Relaxed structures from a DFT study of the bcc Mo(110) / L12 Zr3Al(111) junction

They can include metastable forms and reference structures, such as a clean host or a free molecule. Learned potentials proposed many of the starting structures, and made any amorphous part.

One of the parted halves (20 Al and 60 Zr atoms, net moment 0.2 μB), relaxed in r2SCAN with the first 32 atoms held:
80
Lattice="10.5862 0 0 -0.2375 12.2364 0 0 0 35" pbc="T T F"
Zr 3.719 0.876 25.344
Al 9.012 0.876 25.344
Zr 1.043 2.405 25.344
Zr 6.336 2.405 25.344
Al 3.66 3.935 25.344
Zr 8.953 3.935 25.344
Zr 0.983 5.464 25.344
Zr 6.276 5.464 25.344
Zr 3.6 6.994 25.344
Al 8.893 6.994 25.344
Zr 0.924 8.523 25.344
Zr 6.217 8.523 25.344
Al 3.541 10.053 25.344
Zr 8.834 10.053 25.344
Zr 0.865 11.582 25.344
Zr 6.158 11.582 25.344
Zr 0.192 0.858 27.886
Al 5.485 0.858 27.886
Zr 2.808 2.387 27.886
Zr 8.102 2.387 27.886
Al 0.132 3.917 27.886
Zr 5.425 3.917 27.886
Zr 2.749 5.446 27.886
Zr 8.042 5.446 27.886
Zr 0.073 6.976 27.886
Al 5.366 6.976 27.886
Zr 2.69 8.506 27.886
Zr 7.983 8.506 27.886
Al 0.013 10.035 27.886
Zr 5.307 10.035 27.886
Zr 2.63 11.565 27.886
Zr 7.923 11.565 27.886
Al 9.009 0.925 17.69
Al 3.656 3.984 17.689
Al 8.89 7.044 17.689
Al 3.537 10.104 17.691
Zr 3.777 0.925 17.785
Zr 6.313 2.421 17.801
Zr 1 2.52 17.775
Zr 9.011 3.984 17.785
Zr 0.961 5.477 17.799
Zr 6.231 5.581 17.773
Zr 3.655 7.046 17.788
Zr 6.193 8.537 17.798
Zr 0.882 8.641 17.772
Zr 8.888 10.103 17.788
Zr 0.84 11.596 17.799
Zr 6.116 11.7 17.773
Al 5.481 0.912 20.224
Zr 2.793 2.419 20.25
Al 0.128 3.971 20.224
Al 5.361 7.03 20.223
Al 0.009 10.089 20.223
Zr 0.204 0.912 20.261
Zr 8.093 2.449 20.268
Zr 5.438 3.971 20.262
Zr 2.74 5.509 20.269
Zr 8.026 5.477 20.251
Zr 0.085 7.029 20.259
Zr 2.673 8.537 20.253
Zr 7.973 8.568 20.27
Zr 5.319 10.088 20.259
Zr 2.621 11.628 20.268
Zr 7.908 11.595 20.253
Al 1.953 0.894 22.801
Zr 7.246 0.894 22.801
Zr 4.569 2.425 22.797
Zr 9.865 2.427 22.805
Zr 1.893 3.952 22.8
Al 7.187 3.953 22.801
Zr 4.512 5.486 22.805
Zr 9.803 5.484 22.797
Al 1.834 7.012 22.802
Zr 7.126 7.011 22.801
Zr 4.45 8.543 22.797
Zr 9.747 8.545 22.804
Zr 1.774 10.071 22.801
Al 7.068 10.071 22.802
Zr 4.394 11.603 22.805
Zr 9.684 11.602 22.797
